Relaxed structures from a DFT study of these cases:
- solid Mo(C11H11)(allyl)(CO)2 (C11H11 has SMILES Cc1ccc(C)[c-]2cccc12); molecular crystal, 4 formula units per primitive cell
- gaseous Mo(C11H11)(allyl)(CO)2 (C11H11 has SMILES Cc1ccc(C)[c-]2cccc12); 4 formula units per primitive cell

They can include metastable forms, forms that only their symmetry keeps from distorting, and reference structures, such as a clean host or a free molecule. Many lattices were held, and may come from another functional.

The crystal (MoC16H16O2), relaxed in rev-vdW-DF2 with the lattice free:
{"group": "P2_1/c", "cell": {"a": 9.11, "b": 13.634, "c": 12.558, "beta": 118.2}, "sites": [["C", "4e", 0.0207, 0.7071, 0.9778], ["C", "4e", 0.0218, 0.7049, 0.5496], ["C", "4e", 0.0328, 0.5345, 0.6937], ["C", "4e", 0.0408, 0.0525, 0.2693], ["C", "4e", 0.0787, 0.1107, 0.8304], ["C", "4e", 0.0833, 0.1942, 0.8999], ["C", "4e", 0.1343, 0.626, 0.5684], ["C", "4e", 0.1414, 0.5418, 0.6414], ["C", "4e", 0.2586, 0.6121, 0.5298], ["C", "4e", 0.2706, 0.0223, 0.1475], ["C", "4e", 0.3327, 0.7057, 0.854], ["C", "4e", 0.3364, 0.5195, 0.5746], ["C", "4e", 0.3872, 0.0515, 0.6563], ["C", "4e", 0.4125, 0.7211, 0.319], ["C", "4e", 0.4282, 0.6284, 0.9313], ["C", "4e", 0.4309, 0.2078, 0.78], ["H", "4e", 0.0157, 0.1213, 0.2172], ["H", "4e", 0.021, 0.2268, 0.6175], ["H", "4e", 0.0493, 0.5457, 0.1959], ["H", "4e", 0.0628, 0.1496, 0.5206], ["H", "4e", 0.1466, 0.6753, 0.0132], ["H", "4e", 0.166, 0.1073, 0.7936], ["H", "4e", 0.1663, 0.0604, 0.3474], ["H", "4e", 0.173, 0.2477, 0.4125], ["H", "4e", 0.1963, 0.7024, 0.8097], ["H", "4e", 0.2828, 0.6607, 0.4711], ["H", "4e", 0.3037, 0.093, 0.193], ["H", "4e", 0.3363, 0.6655, 0.253], ["H", "4e", 0.3633, 0.5693, 0.9506], ["H", "4e", 0.4309, 0.0143, 0.0567], ["H", "4e", 0.445, 0.1429, 0.498], ["H", "4e", 0.4609, 0.1983, 0.1167], ["Mo", "4e", 0.413, 0.6229, 0.7389], ["O", "4e", 0.2658, 0.0055, 0.5963], ["O", "4e", 0.3363, 0.2406, 0.2928]]}

A free molecule (16 C, 16 H, 1 Mo and 2 O atoms), relaxed in rev-vdW-DF2:
35
pbc="F F F"
H -0.969 2.778 2.226
H -2.749 2.394 0.565
H 2.473 2.669 1.711
H 2.146 1.076 2.411
H 1.287 2.512 3.031
H -3.572 1.464 -1.499
H -2.682 0.036 -2.093
H -2.374 1.625 -2.809
H 0.483 -2.849 2.086
H 0.796 -1.106 2.6
H -2.315 -1.794 -0.311
H -1.401 -3.265 0.321
H -1.259 -0.353 1.419
H 2.504 -0.452 -2.58
H 3.046 0.574 -0.145
H -0.12 -0.109 -3.099
O 3.017 -3.073 0.479
O 0.103 -3.704 -2.249
C 2.103 -2.402 0.173
C 0.286 -2.796 -1.528
C -0.717 2.246 1.304
C -1.743 2.025 0.346
C 0.582 1.811 1.117
C -1.519 1.359 -0.844
C 1.673 2.031 2.123
C -2.596 1.111 -1.859
C 0.313 -1.788 1.895
C -1.454 -2.178 0.242
C -0.881 -1.368 1.255
C 1.782 0.015 -1.914
C 2.068 0.549 -0.62
C 0.391 0.187 -2.185
C 0.861 1.138 -0.109
C -0.187 0.913 -1.087
Mo 0.622 -1.274 -0.372
